Relaxed structures from a DFT study of these cases:
- MoO2Cl2 adsorbed on a full inhibitor layer of trimethoxy(propyl)silane (bound by Si(nPr)(OMe)3 → SiC5H13O2* + CH2O* + ½ H2; 2.0 per nm²) on bare W(110)
- the reaction MoO2Cl2 → MoO2Cl* + Cl* at a full inhibitor layer of trimethoxy(propyl)silane (bound by Si(nPr)(OMe)3 → SiC5H13O2* + CH2O* + ½ H2; 2.0 per nm²) on bare W(110)
- the reaction MoO2Cl2 → MoO2Cl* + Cl* at a full inhibitor layer of trimethoxy(propyl)silane (bound by Si(nPr)(OMe)3 → SiC5H13O2* + CH2O* + ½ H2; 2.0 per nm²), less one molecule per cell, on bare W(110)

They can include metastable forms and reference structures, such as a clean host or a free molecule. Learned potentials proposed many of the starting structures, and made any amorphous part.

A slab (C18Cl2H45MoO11Si3W84), relaxed in r2SCAN+rVV10 with the first 42 atoms held:
164
Lattice="12.9382 0 0 -5.9863 11.47 0 0 0 27.5" pbc="T T F"
W 3.862 0.273 6
W 11.586 0.819 6
W 6.373 1.365 6
W 1.159 1.912 6
W 8.883 2.458 6
W 3.669 3.004 6
W -1.545 3.55 6
W 6.179 4.096 6
W 0.965 4.643 6
W 8.69 5.189 6
W 3.476 5.735 6
W -1.738 6.281 6
W 5.986 6.827 6
W 0.772 7.374 6
W 8.497 7.92 6
W 3.283 8.466 6
W -1.931 9.012 6
W 5.793 9.558 6
W 0.579 10.104 6
W -4.635 10.651 6
W 3.09 11.197 6
W 0 0 8.235
W 7.724 0.546 8.235
W 2.51 1.092 8.235
W 10.235 1.639 8.235
W 5.021 2.185 8.235
W -0.193 2.731 8.235
W 7.531 3.277 8.235
W 2.317 3.823 8.235
W 10.042 4.37 8.235
W 4.828 4.916 8.235
W -0.386 5.462 8.235
W 7.338 6.008 8.235
W 2.124 6.554 8.235
W -3.09 7.101 8.235
W 4.635 7.647 8.235
W -0.579 8.193 8.235
W 7.145 8.739 8.235
W 1.931 9.285 8.235
W -3.283 9.832 8.235
W 4.441 10.378 8.235
W -0.772 10.924 8.235
W 5.999 6.82 10.439
W -4.62 10.644 10.418
W 3.868 0.277 10.485
W 11.592 0.814 10.453
W 6.376 1.364 10.477
W 1.15 1.924 10.476
W 8.872 2.465 10.47
W 3.671 2.993 10.476
W -1.551 3.524 10.494
W 6.171 4.102 10.487
W 0.958 4.653 10.455
W 8.698 5.185 10.497
W 3.482 5.731 10.486
W -1.74 6.278 10.469
W 0.805 7.376 10.455
W 8.5 7.906 10.48
W 3.272 8.467 10.486
W -1.929 9.002 10.47
W 5.779 9.561 10.461
W 0.57 10.112 10.478
W 3.084 11.196 10.492
W 7.711 0.527 12.623
W 4.805 4.946 12.632
W -0.366 5.423 12.598
W 4.595 7.68 12.649
W -0.536 8.132 12.6
W 7.182 8.741 12.623
W -3.304 9.834 12.633
W 6.984 11.406 12.558
W 2.452 1.077 12.676
W 10.196 1.617 12.711
W 5.001 2.172 12.703
W -0.208 2.74 12.695
W 7.49 3.282 12.662
W 2.317 3.81 12.686
W 10.089 4.41 12.66
W 7.325 6.032 12.712
W 2.122 6.506 12.749
W -3.051 7.171 12.73
W 1.938 9.317 12.694
W 4.482 10.406 12.696
W -0.787 10.929 12.665
C 11.682 0.35 14.344
O 11.634 1.79 14.318
C -1.955 8.583 14.34
O -2.039 10.027 14.27
O 8.544 6.566 14.39
C 7.416 7.388 14.48
H 12.77 0.071 14.578
H -0.838 8.372 14.575
H 7.694 8.481 14.643
Si 9.182 2.64 14.828
Si 3.036 2.761 14.847
O 2.533 1.091 14.861
O 4.748 2.376 14.884
O 7.568 3.198 14.878
O 9.969 4.164 14.872
O 2.29 6.656 14.94
Si 3.491 7.902 14.86
O 2.409 9.276 14.85
H -2.467 8.226 15.236
H 5.165 11.427 15.214
H 6.755 7.083 15.292
H 6.203 4.65 15.35
H -4.303 10.813 15.513
H -1.86 5.699 15.634
H 4.806 0.443 15.663
H 6.331 1.368 15.691
H 0.437 7.27 15.651
C 5.254 1.425 15.833
H -1.093 4.092 15.753
C 7.08 4.188 15.807
C -2.034 4.643 15.843
H 0.805 5.538 15.776
H 1.725 10.961 15.796
C 1.965 0.314 15.914
C 1.219 6.542 15.873
H 0.622 9.573 15.868
C 1.67 9.877 15.916
H 7.845 4.939 15.998
H 5.899 9.27 16.174
H 9.457 0.718 16.307
H 1.089 0.821 16.33
C 9.568 1.796 16.474
H 3.523 5.258 16.457
H 10.641 1.947 16.646
C 2.674 3.29 16.628
C 4.248 7.941 16.589
H 2.705 0.157 16.701
H 1.619 3.589 16.677
H 6.801 3.691 16.734
H 4.88 7.05 16.685
H 5.026 1.772 16.846
H 10.482 4.535 16.843
H 4.469 10.085 16.779
H 1.594 6.698 16.887
O -4.199 8.775 16.888
C 5.083 9.184 16.902
H 2.099 9.586 16.877
H 4.606 4.082 17.148
C 3.564 4.415 17.151
H 2.763 2.417 17.288
H 3.465 7.821 17.351
H 7.731 1.941 17.605
C 8.792 2.174 17.739
H 8.846 3.252 17.922
O 8.608 6.155 17.974
Cl -1.336 7.564 17.961
Mo -3.632 7.703 18.087
C 5.654 9.158 18.313
H 6.234 8.246 18.474
H 6.313 10.008 18.503
C 3.191 4.865 18.558
H 2.154 5.209 18.601
H 9.24 0.341 18.812
H 3.833 5.679 18.903
C 9.319 1.422 18.957
H 10.372 1.654 19.131
H 4.856 9.171 19.06
H 3.287 4.041 19.269
H 8.764 1.684 19.86
Cl -3.935 8.596 20.166

A slab (C18Cl2H45MoO11Si3W84), relaxed in r2SCAN+rVV10 with the first 42 atoms held:
164
Lattice="12.9382 0 0 -5.9863 11.47 0 0 0 27.5" pbc="T T F"
W 3.862 0.273 6
W 11.586 0.819 6
W 6.373 1.365 6
W 1.159 1.912 6
W 8.883 2.458 6
W 3.669 3.004 6
W -1.545 3.55 6
W 6.179 4.096 6
W 0.965 4.643 6
W 8.69 5.189 6
W 3.476 5.735 6
W -1.738 6.281 6
W 5.986 6.827 6
W 0.772 7.374 6
W 8.497 7.92 6
W 3.283 8.466 6
W -1.931 9.012 6
W 5.793 9.558 6
W 0.579 10.104 6
W -4.635 10.651 6
W 3.09 11.197 6
W 0 0 8.235
W 7.724 0.546 8.235
W 2.51 1.092 8.235
W 10.235 1.639 8.235
W 5.021 2.185 8.235
W -0.193 2.731 8.235
W 7.531 3.277 8.235
W 2.317 3.823 8.235
W 10.042 4.37 8.235
W 4.828 4.916 8.235
W -0.386 5.462 8.235
W 7.338 6.008 8.235
W 2.124 6.554 8.235
W -3.09 7.101 8.235
W 4.635 7.647 8.235
W -0.579 8.193 8.235
W 7.145 8.739 8.235
W 1.931 9.285 8.235
W -3.283 9.832 8.235
W 4.441 10.378 8.235
W -0.772 10.924 8.235
W 5.998 6.821 10.439
W -4.619 10.644 10.417
W 3.869 0.278 10.485
W 11.591 0.815 10.451
W 6.376 1.364 10.477
W 1.151 1.925 10.476
W 8.873 2.465 10.472
W 3.671 2.993 10.476
W -1.551 3.524 10.495
W 6.171 4.102 10.486
W 0.958 4.654 10.455
W 8.698 5.185 10.496
W 3.483 5.732 10.487
W -1.74 6.278 10.47
W 0.805 7.376 10.456
W 8.5 7.906 10.48
W 3.271 8.467 10.487
W -1.93 9.003 10.471
W 5.779 9.561 10.461
W 0.569 10.111 10.479
W 3.084 11.195 10.492
W 7.712 0.526 12.622
W 4.807 4.947 12.631
W -0.368 5.423 12.599
W -0.538 8.132 12.602
W 7.18 8.741 12.622
W -3.305 9.836 12.635
W 6.983 11.406 12.555
W 2.452 1.079 12.679
W 10.201 1.616 12.712
W 5.001 2.172 12.701
W -0.207 2.742 12.696
W 7.492 3.282 12.66
W 2.319 3.812 12.683
W 10.089 4.411 12.662
W 7.326 6.028 12.708
W -3.054 7.172 12.731
W 4.593 7.683 12.651
W 1.934 9.317 12.697
W 4.48 10.407 12.693
W -0.786 10.928 12.667
W 2.12 6.507 12.752
C 11.683 0.356 14.341
O 11.635 1.796 14.323
C -1.958 8.581 14.34
O -2.04 10.025 14.271
O 8.537 6.566 14.388
C 7.408 7.389 14.475
H 12.774 0.078 14.565
H -0.844 8.367 14.581
H 7.688 8.481 14.64
Si 9.186 2.63 14.828
Si 3.041 2.775 14.848
O 2.535 1.105 14.863
O 4.751 2.379 14.883
O 7.571 3.185 14.882
O 9.965 4.158 14.874
O 2.291 6.66 14.945
Si 3.489 7.91 14.864
O 2.402 9.279 14.852
H -2.48 8.221 15.23
H 5.174 11.428 15.211
H 6.745 7.083 15.285
H 6.193 4.619 15.371
H -4.313 10.839 15.53
H -1.901 5.716 15.648
H 4.792 0.447 15.666
H 6.326 1.357 15.688
H 0.451 7.295 15.672
C 5.249 1.425 15.833
H -1.109 4.121 15.781
C 7.093 4.182 15.807
H 0.789 5.556 15.772
H 1.717 10.975 15.775
C 1.943 0.349 15.917
C -2.06 4.658 15.855
C 1.221 6.551 15.881
H 0.628 9.58 15.891
C 1.674 9.893 15.917
H 7.849 4.953 15.951
H 5.9 9.283 16.161
H 9.499 0.699 16.273
H 1.057 0.863 16.303
C 9.576 1.775 16.468
H 3.559 5.269 16.454
C 2.686 3.31 16.628
C 4.248 7.96 16.593
H 2.664 0.212 16.726
H 10.641 1.952 16.661
H 1.636 3.624 16.676
H 4.88 7.068 16.696
H 5.028 1.776 16.845
H 6.854 3.699 16.753
O -4.189 8.796 16.78
H 4.473 10.105 16.76
H 10.446 4.543 16.852
H 1.603 6.685 16.895
C 5.087 9.204 16.892
H 2.12 9.625 16.877
H 4.63 4.079 17.142
C 3.592 4.425 17.148
H 2.764 2.44 17.291
H 3.468 7.847 17.359
H 7.713 1.863 17.565
C 8.772 2.089 17.732
H 8.823 3.157 17.967
Cl -1.347 7.651 17.962
Mo -3.583 8.143 18.236
C 5.661 9.197 18.303
H 6.243 8.287 18.473
H 6.316 10.052 18.482
C 3.23 4.879 18.557
H 2.198 5.236 18.604
Cl 8.431 6.067 18.616
H 9.204 0.208 18.721
C 9.273 1.281 18.923
H 3.884 5.683 18.901
H 10.321 1.508 19.134
H 4.865 9.216 19.051
H 3.316 4.051 19.265
O -3.804 9.176 19.556
H 8.696 1.492 19.825

A slab (C18Cl2H45MoO11Si3W84, net moment 0.8 μB), relaxed in r2SCAN+rVV10 with the first 42 atoms held:
164
Lattice="12.9382 0 0 -5.9863 11.47 0 0 0 27.5" pbc="T T F"
W 3.862 0.273 6
W 11.586 0.819 6
W 6.373 1.365 6
W 1.159 1.912 6
W 8.883 2.458 6
W 3.669 3.004 6
W -1.545 3.55 6
W 6.179 4.096 6
W 0.965 4.643 6
W 8.69 5.189 6
W 3.476 5.735 6
W -1.738 6.281 6
W 5.986 6.827 6
W 0.772 7.374 6
W 8.497 7.92 6
W 3.283 8.466 6
W -1.931 9.012 6
W 5.793 9.558 6
W 0.579 10.104 6
W -4.635 10.651 6
W 3.09 11.197 6
W 0 0 8.235
W 7.724 0.546 8.235
W 2.51 1.092 8.235
W 10.235 1.639 8.235
W 5.021 2.185 8.235
W -0.193 2.731 8.235
W 7.531 3.277 8.235
W 2.317 3.823 8.235
W 10.042 4.37 8.235
W 4.828 4.916 8.235
W -0.386 5.462 8.235
W 7.338 6.008 8.235
W 2.124 6.554 8.235
W -3.09 7.101 8.235
W 4.635 7.647 8.235
W -0.579 8.193 8.235
W 7.145 8.739 8.235
W 1.931 9.285 8.235
W -3.283 9.832 8.235
W 4.441 10.378 8.235
W -0.772 10.924 8.235
W 5.998 6.82 10.439
W -4.621 10.644 10.417
W 3.869 0.277 10.485
W 11.59 0.815 10.452
W 6.376 1.365 10.477
W 1.15 1.925 10.476
W 8.872 2.465 10.472
W 3.67 2.993 10.476
W -1.552 3.524 10.494
W 6.17 4.102 10.486
W 0.958 4.654 10.455
W 8.698 5.186 10.496
W 3.483 5.731 10.486
W -1.74 6.279 10.47
W 0.805 7.376 10.456
W 8.499 7.906 10.48
W 3.271 8.468 10.487
W -1.93 9.003 10.471
W 5.778 9.561 10.461
W 0.57 10.112 10.478
W 3.084 11.196 10.492
W 7.712 0.528 12.623
W 4.806 4.946 12.631
W -0.367 5.422 12.598
W 4.594 7.681 12.649
W -0.536 8.132 12.601
W 7.179 8.741 12.624
W -3.306 9.835 12.634
W 6.982 11.405 12.557
W 2.451 1.077 12.68
W 10.198 1.616 12.711
W 5.001 2.172 12.703
W -0.207 2.739 12.695
W 7.49 3.283 12.662
W 2.318 3.81 12.685
W 10.089 4.411 12.662
W 7.326 6.03 12.71
W -3.052 7.174 12.73
W 1.936 9.318 12.696
W 4.48 10.408 12.694
W -0.786 10.929 12.664
W 2.121 6.506 12.753
C 11.685 0.355 14.345
O 11.634 1.794 14.32
C -1.953 8.583 14.338
O -2.037 10.027 14.264
O 8.543 6.566 14.385
C 7.414 7.386 14.478
H 12.771 0.076 14.578
H -0.839 8.369 14.579
H 7.691 8.479 14.642
Si 9.183 2.64 14.832
Si 3.038 2.763 14.85
O 2.41 9.278 14.849
O 2.533 1.094 14.859
O 4.749 2.374 14.881
O 7.569 3.197 14.873
O 9.969 4.165 14.867
O 2.287 6.659 14.939
Si 3.49 7.904 14.863
H -2.468 8.23 15.235
H 5.165 11.43 15.212
H 6.2 4.646 15.347
H 6.759 7.08 15.295
H -4.3 10.814 15.519
H -1.869 5.708 15.632
H 4.808 0.441 15.662
H 6.333 1.367 15.69
H 0.437 7.276 15.66
C 5.255 1.423 15.832
H -1.097 4.103 15.755
C 7.079 4.187 15.805
C -2.039 4.652 15.841
H 0.803 5.544 15.786
H 1.722 10.962 15.794
C 1.966 0.317 15.916
C 1.218 6.548 15.879
H 0.622 9.57 15.867
C 1.668 9.878 15.916
H 7.842 4.938 16
H 5.903 9.27 16.176
H 9.462 0.724 16.314
H 1.09 0.825 16.331
C 9.571 1.802 16.479
H 3.525 5.262 16.456
C 2.675 3.293 16.628
C 4.249 7.943 16.59
H 2.707 0.162 16.703
H 10.643 1.956 16.65
H 1.621 3.594 16.675
H 6.8 3.688 16.731
H 4.883 7.052 16.685
H 5.028 1.77 16.844
H 10.472 4.548 16.84
O -4.231 8.799 16.811
H 4.471 10.087 16.775
H 1.597 6.706 16.89
C 5.085 9.186 16.902
H 2.098 9.589 16.877
H 4.608 4.086 17.148
C 3.566 4.419 17.15
H 2.764 2.422 17.289
H 3.469 7.822 17.354
H 7.734 1.946 17.61
C 8.795 2.18 17.744
H 8.848 3.258 17.927
O 8.594 6.135 17.912
Cl -1.343 7.59 17.908
Mo -3.663 7.701 17.998
C 5.653 9.163 18.314
H 6.234 8.252 18.479
H 6.313 10.011 18.504
C 3.192 4.869 18.557
H 2.156 5.213 18.6
H 9.247 0.345 18.81
H 3.835 5.681 18.903
C 9.321 1.426 18.96
H 10.373 1.661 19.137
H 4.853 9.178 19.059
H 3.288 4.043 19.267
H 8.764 1.681 19.863
Cl -3.876 8.602 20.102

A slab (C18H45O9Si3W84), relaxed in r2SCAN+rVV10 with the first 42 atoms held:
159
Lattice="12.9382 0 0 -5.9863 11.47 0 0 0 27.5" pbc="T T F"
W 3.862 0.273 6
W 11.586 0.819 6
W 6.373 1.365 6
W 1.159 1.912 6
W 8.883 2.458 6
W 3.669 3.004 6
W -1.545 3.55 6
W 6.179 4.096 6
W 0.965 4.643 6
W 8.69 5.189 6
W 3.476 5.735 6
W -1.738 6.281 6
W 5.986 6.827 6
W 0.772 7.374 6
W 8.497 7.92 6
W 3.283 8.466 6
W -1.931 9.012 6
W 5.793 9.558 6
W 0.579 10.104 6
W -4.635 10.651 6
W 3.09 11.197 6
W 0 0 8.235
W 7.724 0.546 8.235
W 2.51 1.092 8.235
W 10.235 1.639 8.235
W 5.021 2.185 8.235
W -0.193 2.731 8.235
W 7.531 3.277 8.235
W 2.317 3.823 8.235
W 10.042 4.37 8.235
W 4.828 4.916 8.235
W -0.386 5.462 8.235
W 7.338 6.008 8.235
W 2.124 6.554 8.235
W -3.09 7.101 8.235
W 4.635 7.647 8.235
W -0.579 8.193 8.235
W 7.145 8.739 8.235
W 1.931 9.285 8.235
W -3.283 9.832 8.235
W 4.441 10.378 8.235
W -0.772 10.924 8.235
W 5.998 6.82 10.439
W -4.62 10.643 10.416
W 3.868 0.277 10.484
W 11.591 0.815 10.45
W 6.375 1.364 10.479
W 1.151 1.924 10.477
W 8.871 2.466 10.47
W 3.672 2.994 10.476
W -1.552 3.524 10.495
W 6.171 4.104 10.488
W 0.959 4.652 10.455
W 8.697 5.187 10.497
W 3.482 5.732 10.488
W -1.741 6.277 10.469
W 0.805 7.376 10.456
W 8.499 7.907 10.48
W 3.272 8.469 10.484
W -1.929 9.001 10.47
W 5.779 9.561 10.461
W 0.57 10.112 10.478
W 3.084 11.197 10.491
W 7.708 0.529 12.622
W 4.806 4.947 12.635
W -0.366 5.421 12.599
W -0.537 8.132 12.598
W 7.182 8.742 12.621
W -3.3 9.83 12.632
W 6.982 11.407 12.555
W 2.455 1.075 12.67
W 10.196 1.618 12.714
W 5 2.172 12.7
W -0.208 2.742 12.695
W 7.491 3.285 12.658
W 2.319 3.809 12.691
W 10.087 4.412 12.659
W 7.326 6.037 12.716
W 2.117 6.507 12.742
W -3.051 7.169 12.735
W 4.593 7.682 12.65
W 1.937 9.318 12.691
W 4.48 10.407 12.694
W -0.79 10.925 12.668
C 11.68 0.358 14.34
O 11.638 1.797 14.325
O -2.053 10.018 14.291
O 8.542 6.56 14.408
C -1.961 8.574 14.35
C 7.421 7.397 14.491
H 12.771 0.076 14.564
H -0.837 8.372 14.568
H 7.706 8.489 14.649
Si 9.184 2.626 14.813
Si 3.041 2.764 14.838
Si 3.487 7.906 14.847
O 2.546 1.084 14.877
O 4.755 2.382 14.896
O 7.571 3.189 14.9
O 9.966 4.157 14.899
O 2.415 9.287 14.86
O 2.288 6.663 14.96
H 5.169 11.433 15.212
H 6.74 7.088 15.286
H -2.454 8.201 15.255
H 6.222 4.65 15.371
H -4.313 10.826 15.525
H 4.802 0.44 15.648
H 6.329 1.356 15.69
H -1.057 4.091 15.685
H -1.875 5.676 15.697
H 0.431 7.26 15.668
C 5.251 1.419 15.831
C 7.1 4.183 15.821
C -2.011 4.603 15.847
H 0.827 5.536 15.816
H 1.714 10.967 15.796
C 1.954 0.333 15.923
C 1.228 6.548 15.898
H 5.806 9.341 15.946
H 0.624 9.573 15.862
C 1.671 9.881 15.918
H 7.871 4.938 15.985
H 9.464 0.686 16.256
H 1.065 0.844 16.311
C 9.568 1.758 16.458
H 3.521 5.259 16.452
H 10.639 1.908 16.644
C 2.684 3.287 16.63
C 4.278 7.959 16.571
H 2.673 0.192 16.734
H 1.629 3.585 16.684
H 4.907 7.063 16.651
H 5.024 1.753 16.85
H 6.825 3.697 16.756
C 5.134 9.204 16.802
H 4.489 10.091 16.819
H 10.564 4.412 16.861
H 1.607 6.721 16.908
H 2.098 9.597 16.883
H 4.618 4.085 17.124
C 3.575 4.415 17.143
H 2.781 2.418 17.293
H 3.53 7.862 17.371
H 7.715 1.885 17.564
C 8.78 2.08 17.728
H 8.857 3.145 17.971
H 6.631 8.298 18.077
C 5.948 9.152 18.088
H 6.546 10.058 18.224
C 3.222 4.862 18.557
H 2.183 5.197 18.615
H 9.158 0.183 18.703
C 9.264 1.251 18.913
H 3.861 5.683 18.893
H 5.299 9.045 18.962
H 10.322 1.44 19.112
H 3.335 4.037 19.266
H 8.704 1.473 19.823

A slab (C18Cl2H45MoO11Si3W84), relaxed in r2SCAN+rVV10 with the first 42 atoms held:
164
Lattice="12.9382 0 0 -5.9863 11.47 0 0 0 27.5" pbc="T T F"
W 3.862 0.273 6
W 11.586 0.819 6
W 6.373 1.365 6
W 1.159 1.912 6
W 8.883 2.458 6
W 3.669 3.004 6
W -1.545 3.55 6
W 6.179 4.096 6
W 0.965 4.643 6
W 8.69 5.189 6
W 3.476 5.735 6
W -1.738 6.281 6
W 5.986 6.827 6
W 0.772 7.374 6
W 8.497 7.92 6
W 3.283 8.466 6
W -1.931 9.012 6
W 5.793 9.558 6
W 0.579 10.104 6
W -4.635 10.651 6
W 3.09 11.197 6
W 0 0 8.235
W 7.724 0.546 8.235
W 2.51 1.092 8.235
W 10.235 1.639 8.235
W 5.021 2.185 8.235
W -0.193 2.731 8.235
W 7.531 3.277 8.235
W 2.317 3.823 8.235
W 10.042 4.37 8.235
W 4.828 4.916 8.235
W -0.386 5.462 8.235
W 7.338 6.008 8.235
W 2.124 6.554 8.235
W -3.09 7.101 8.235
W 4.635 7.647 8.235
W -0.579 8.193 8.235
W 7.145 8.739 8.235
W 1.931 9.285 8.235
W -3.283 9.832 8.235
W 4.441 10.378 8.235
W -0.772 10.924 8.235
W 8.49 7.907 10.445
W -4.604 10.643 10.426
W 3.871 0.284 10.475
W 11.594 0.814 10.454
W 6.369 1.367 10.479
W 1.156 1.917 10.476
W 8.868 2.467 10.461
W 3.681 3 10.46
W -1.544 3.541 10.505
W 6.172 4.1 10.472
W 0.972 4.635 10.467
W 8.691 5.187 10.491
W 3.473 5.739 10.481
W -1.734 6.286 10.482
W 5.973 6.831 10.462
W 0.771 7.373 10.485
W 3.287 8.493 10.5
W -1.918 9.004 10.494
W 5.789 9.563 10.451
W 0.6 10.104 10.478
W 3.081 11.215 10.484
W 7.745 0.538 12.623
W 10.027 4.341 12.637
W 4.799 4.969 12.637
W 7.206 8.748 12.595
W -3.288 9.767 12.616
W 6.963 11.418 12.551
W 2.453 1.107 12.656
W 10.192 1.625 12.707
W 4.983 2.193 12.695
W -0.239 2.77 12.705
W 7.451 3.281 12.665
W 2.32 3.724 12.655
W -0.354 5.405 12.714
W 7.316 6.005 12.681
W 2.142 6.591 12.659
W -3.083 7.141 12.712
W 4.659 7.691 12.678
W -0.548 8.224 12.677
W 1.971 9.287 12.718
W -0.729 10.921 12.678
W 4.474 10.399 12.775
O 3.101 5.243 13.914
O -2.19 10.543 14.246
O 11.571 1.85 14.297
C 11.69 0.434 14.358
O 8.534 6.543 14.361
C 7.412 7.373 14.435
H 12.816 0.231 14.511
Cl -1.398 6.784 14.525
H 7.7 8.463 14.605
C -1.004 9.841 14.553
Si 9.117 2.604 14.813
O 2.305 1.057 14.918
O 4.623 2.355 14.916
O 7.497 3.16 14.879
Mo 1.174 4.476 14.887
O 4.503 7.618 14.878
Si 3.963 9.245 14.944
O 9.93 4.08 14.974
H -1.174 8.916 15.091
O 2.279 9.073 15.122
Si 2.917 2.598 15.221
H 6.738 7.059 15.226
H -0.358 10.483 15.156
H 11.272 0.084 15.296
H 6.261 1.227 15.394
H -4.423 10.688 15.399
H 6.036 4.411 15.522
H 4.589 5.693 15.569
H 7.689 5.05 15.718
O 0.279 3.309 15.764
C 7.057 4.167 15.798
C 1.883 0.122 15.913
C 5.315 1.507 15.852
C 4.467 6.694 15.968
H 6.643 10.027 16.029
H 4.724 0.613 16.051
H 9.17 0.582 16.085
C 10.346 4.644 16.229
H -1.509 4.725 16.256
H 9.88 5.622 16.347
H 0.601 8.963 16.289
C 1.553 9.484 16.274
H 1.396 10.57 16.259
C 9.367 1.61 16.407
Cl 1.164 6.281 16.447
H 1.061 0.557 16.485
H 3.502 6.752 16.465
H 10.441 1.652 16.632
H -3.279 11.339 16.581
H 5.272 6.917 16.674
C 4.607 9.684 16.684
H 5.488 2.049 16.781
H 7.089 3.769 16.812
H 6.436 8.544 16.904
C 6.122 9.591 16.884
H 10.029 3.989 17.038
H 4.274 10.68 16.978
C 2.947 2.697 17.135
H 2.093 9.212 17.181
H 4.706 3.944 17.386
H 4.118 9.003 17.392
H 3.366 1.762 17.528
H 7.495 1.758 17.478
H 1.901 2.717 17.453
H 3.183 4.804 17.487
C 8.562 1.861 17.689
C 3.682 3.875 17.772
H 8.702 2.885 18.048
H 6.342 11.341 18.146
C 6.579 10.273 18.168
H -5.283 10.171 18.323
H 2.734 11.334 18.532
C 8.936 0.898 18.812
H 10.002 0.961 19.043
H 6.072 9.844 19.037
C 3.724 3.777 19.292
H 4.236 2.866 19.615
H 8.38 1.12 19.725
H 2.712 3.749 19.702
H 4.242 4.629 19.737

A slab (C12Cl2H30MoO8Si2W84), relaxed in r2SCAN+rVV10 with the first 42 atoms held:
139
Lattice="12.9382 0 0 -5.9863 11.47 0 0 0 25" pbc="T T F"
W 3.862 0.273 6
W 11.586 0.819 6
W 6.373 1.365 6
W 1.159 1.912 6
W 8.883 2.458 6
W 3.669 3.004 6
W -1.545 3.55 6
W 6.179 4.096 6
W 0.965 4.643 6
W 8.69 5.189 6
W 3.476 5.735 6
W -1.738 6.281 6
W 5.986 6.827 6
W 0.772 7.374 6
W 8.497 7.92 6
W 3.283 8.466 6
W -1.931 9.012 6
W 5.793 9.558 6
W 0.579 10.104 6
W -4.635 10.651 6
W 3.09 11.197 6
W 0 0 8.235
W 7.724 0.546 8.235
W 2.51 1.092 8.235
W 10.235 1.639 8.235
W 5.021 2.185 8.235
W -0.193 2.731 8.235
W 7.531 3.277 8.235
W 2.317 3.823 8.235
W 10.042 4.37 8.235
W 4.828 4.916 8.235
W -0.386 5.462 8.235
W 7.338 6.008 8.235
W 2.124 6.554 8.235
W -3.09 7.101 8.235
W 4.635 7.647 8.235
W -0.579 8.193 8.235
W 7.145 8.739 8.235
W 1.931 9.285 8.235
W -3.283 9.832 8.235
W 4.441 10.378 8.235
W -0.772 10.924 8.235
W 0.965 4.663 10.446
W 5.998 6.819 10.436
W 0.802 7.38 10.448
W -4.63 10.657 10.44
W 3.866 0.279 10.492
W 11.588 0.804 10.462
W 6.389 1.373 10.486
W 1.157 1.921 10.466
W 8.895 2.473 10.484
W 3.675 2.991 10.471
W -1.538 3.528 10.456
W 6.173 4.103 10.475
W 8.696 5.174 10.524
W 3.48 5.729 10.477
W -1.747 6.278 10.473
W 8.493 7.904 10.486
W 3.266 8.46 10.474
W -1.939 9.009 10.466
W 5.779 9.559 10.468
W 0.565 10.111 10.474
W 3.084 11.197 10.489
W 0.01 0.014 12.605
W 7.703 0.542 12.618
W -0.173 2.778 12.586
W 4.811 4.938 12.619
W -0.343 5.457 12.586
W -0.551 8.144 12.589
W 7.17 8.747 12.613
W -3.325 9.83 12.641
W 4.428 10.32 12.636
W 2.429 1.092 12.71
W 10.21 1.659 12.734
W 5.018 2.171 12.696
W 2.354 3.816 12.683
W 7.306 6.032 12.711
W 2.127 6.513 12.738
W -3.05 7.189 12.732
W 4.582 7.65 12.651
W 1.919 9.319 12.699
W -0.792 10.934 12.667
W 7.488 3.278 12.78
W 10.172 4.378 12.757
C -1.964 8.584 14.345
O -2.059 10.029 14.281
O 8.536 6.556 14.363
Cl 11.362 0.126 14.526
C 7.41 7.38 14.482
H -0.841 8.381 14.559
H 7.686 8.474 14.646
Si 3.133 2.776 14.844
O 7.436 3.492 14.75
O 10.117 4.41 14.767
O 2.328 9.229 14.846
O 2.576 1.106 14.889
O 4.81 2.314 14.851
Mo 9.161 2.876 14.895
O 2.24 6.63 14.928
Si 3.438 7.889 14.854
H -2.449 8.206 15.25
H 6.749 7.049 15.283
H -4.616 11.04 15.492
H 4.899 0.372 15.588
H 6.419 1.322 15.631
H 0.629 5.581 15.621
H 0.461 7.348 15.732
C 1.667 0.56 15.842
C 5.34 1.353 15.778
C 1.154 6.512 15.845
H 0.562 9.794 15.751
H 0.777 1.19 15.934
C 1.637 9.863 15.927
H 5.784 9.308 16.021
H 1.938 10.91 15.964
H 3.605 5.322 16.255
H 5.677 3.978 16.532
C 2.831 3.355 16.619
H 4.864 7.034 16.619
C 4.229 7.925 16.566
Cl 9.377 1.465 16.736
H 1.759 3.576 16.688
H 2.168 0.479 16.809
H 5.121 1.677 16.795
C 5.081 9.163 16.848
H 1.545 6.484 16.864
H 1.899 9.376 16.868
H 4.452 10.06 16.858
C 3.644 4.582 17.054
H 3.011 2.523 17.312
C 5.102 4.304 17.401
H 3.477 7.793 17.355
H 5.581 5.207 17.788
H 3.16 5.04 17.924
H 6.53 8.203 18.142
H 5.187 3.54 18.179
C 5.853 9.062 18.157
H 6.449 9.959 18.338
H 5.176 8.935 19.005
